Relaxed crystal structures

YMgNi2 (Fm-3m), relaxed in r2SCAN:
{"group": "Fm-3m", "cell": {"a": 6.432}, "sites": [["Mg", "4a", 0, 0, 0], ["Y", "4b", 0.5, 0.5, 0.5], ["Ni", "8c", 0.25, 0.25, 0.25]]}

MgNi2Al (Fm-3m), relaxed in r2SCAN:
{"group": "Fm-3m", "cell": {"a": 5.849}, "sites": [["Mg", "4a", 0, 0, 0], ["Al", "4b", 0.5, 0.5, 0.5], ["Ni", "8c", 0.25, 0.25, 0.25]]}

LuMgNi2 (Fm-3m), relaxed in r2SCAN:
{"group": "Fm-3m", "cell": {"a": 6.327}, "sites": [["Mg", "4a", 0, 0, 0], ["Lu", "4b", 0.5, 0.5, 0.5], ["Ni", "8c", 0.25, 0.25, 0.25]]}

Mg3TiNi8Ge4 (Pm-3m), relaxed in r2SCAN:
{"group": "Pm-3m", "cell": {"a": 5.841}, "sites": [["Ti", "1a", 0, 0, 0], ["Mg", "3c", 0, 0.5, 0.5], ["Ge", "1b", 0.5, 0.5, 0.5], ["Ge", "3d", 0.5, 0, 0], ["Ni", "8g", 0.2441, 0.2441, 0.2441]]}

Mg3TiNi8Ga3Ge (Pm-3m), relaxed in r2SCAN:
{"group": "Pm-3m", "cell": {"a": 5.848}, "sites": [["Ti", "1a", 0, 0, 0], ["Mg", "3c", 0, 0.5, 0.5], ["Ge", "1b", 0.5, 0.5, 0.5], ["Ga", "3d", 0.5, 0, 0], ["Ni", "8g", 0.2459, 0.2459, 0.2459]]}

MgMnNi4Ge2 (Fd-3m), relaxed in r2SCAN:
{"group": "Fd-3m", "origin": 2, "cell": {"a": 11.609}, "sites": [["Mg", "16c", 0, 0, 0], ["Mn", "16d", 0.5, 0.5, 0.5], ["Ge", "32e", 0.2489, 0.2489, 0.2489], ["Ni", "8a", 0.125, 0.125, 0.125], ["Ni", "8b", 0.375, 0.375, 0.375], ["Ni", "48f", 0.3814, 0.125, 0.125]]}

MgMnNi4SnGe (F-43m), relaxed in r2SCAN:
{"group": "F-43m", "cell": {"a": 11.877}, "sites": [["Mg", "16e", 0.8755, 0.8755, 0.8755], ["Mn", "16e", 0.3752, 0.3752, 0.3752], ["Ge", "16e", 0.1231, 0.1231, 0.1231], ["Sn", "16e", 0.6251, 0.6251, 0.6251], ["Ni", "4a", 0, 0, 0], ["Ni", "4b", 0.5, 0.5, 0.5], ["Ni", "4c", 0.25, 0.25, 0.25], ["Ni", "4d", 0.75, 0.75, 0.75], ["Ni", "24f", 0.245, 0, 0], ["Ni", "24g", 0.4834, 0.25, 0.25]]}

Mg3ZrNi8Ga3Ge (Pm-3m), relaxed in r2SCAN:
{"group": "Pm-3m", "cell": {"a": 5.91}, "sites": [["Zr", "1a", 0, 0, 0], ["Mg", "3c", 0, 0.5, 0.5], ["Ge", "1b", 0.5, 0.5, 0.5], ["Ga", "3d", 0.5, 0, 0], ["Ni", "8g", 0.2538, 0.2538, 0.2538]]}

Mg3NbNi8Ga3Ge (Pm-3m), relaxed in r2SCAN:
{"group": "Pm-3m", "cell": {"a": 5.879}, "sites": [["Nb", "1a", 0, 0, 0], ["Mg", "3c", 0, 0.5, 0.5], ["Ge", "1b", 0.5, 0.5, 0.5], ["Ga", "3d", 0.5, 0, 0], ["Ni", "8g", 0.2479, 0.2479, 0.2479]]}

NbNiGe (Pnma), no spin, relaxed in r2SCAN:
{"group": "Pnma", "cell": {"a": 6.296, "b": 3.755, "c": 7.177}, "sites": [["Nb", "4c", 0.0176, 0.25, 0.6765], ["Ni", "4c", 0.1583, 0.25, 0.0696], ["Ge", "4c", 0.2818, 0.25, 0.3838]]}

Mg3HfNi8Ga4 (Pm-3m), relaxed in r2SCAN:
{"group": "Pm-3m", "cell": {"a": 5.902}, "sites": [["Hf", "1a", 0, 0, 0], ["Mg", "3c", 0, 0.5, 0.5], ["Ga", "1b", 0.5, 0.5, 0.5], ["Ga", "3d", 0.5, 0, 0], ["Ni", "8g", 0.2514, 0.2514, 0.2514]]}

Mg3HfNi8Ga4 (P-6m2), relaxed in r2SCAN:
{"group": "P-6m2", "cell": {"a": 4.034, "c": 15.746}, "sites": [["Hf", "1c", "1/3", "2/3", 0], ["Mg", "1d", "1/3", "2/3", 0.5], ["Mg", "2i", "2/3", "1/3", 0.249], ["Ga", "2g", 0, 0, 0.1284], ["Ga", "2g", 0, 0, 0.374], ["Ni", "2h", "1/3", "2/3", 0.1665], ["Ni", "2h", "1/3", "2/3", 0.3383], ["Ni", "2i", "2/3", "1/3", 0.0821], ["Ni", "2i", "2/3", "1/3", 0.4112]]}

MgNi2Ga (P63/mmc), no spin, relaxed in r2SCAN:
{"group": "P6_3/mmc", "cell": {"a": 4.026, "c": 7.853}, "sites": [["Mg", "2c", "1/3", "2/3", 0.25], ["Ni", "4f", "1/3", "2/3", 0.5751], ["Ga", "2a", 0, 0, 0]]}

Mg3HfNi8Ga4 (Pmmm), relaxed in r2SCAN:
{"group": "Pmmm", "cell": {"a": 5.887, "b": 4.175, "c": 8.349}, "sites": [["Hf", "1a", 0, 0, 0], ["Mg", "1c", 0, 0, 0.5], ["Mg", "2t", 0.5, 0.5, 0.2489], ["Ga", "1b", 0.5, 0, 0], ["Ga", "1d", 0.5, 0, 0.5], ["Ga", "2r", 0, 0.5, 0.2554], ["Ni", "2k", 0.2506, 0.5, 0], ["Ni", "2l", 0.2551, 0.5, 0.5], ["Ni", "4w", 0.2513, 0, 0.2519]]}
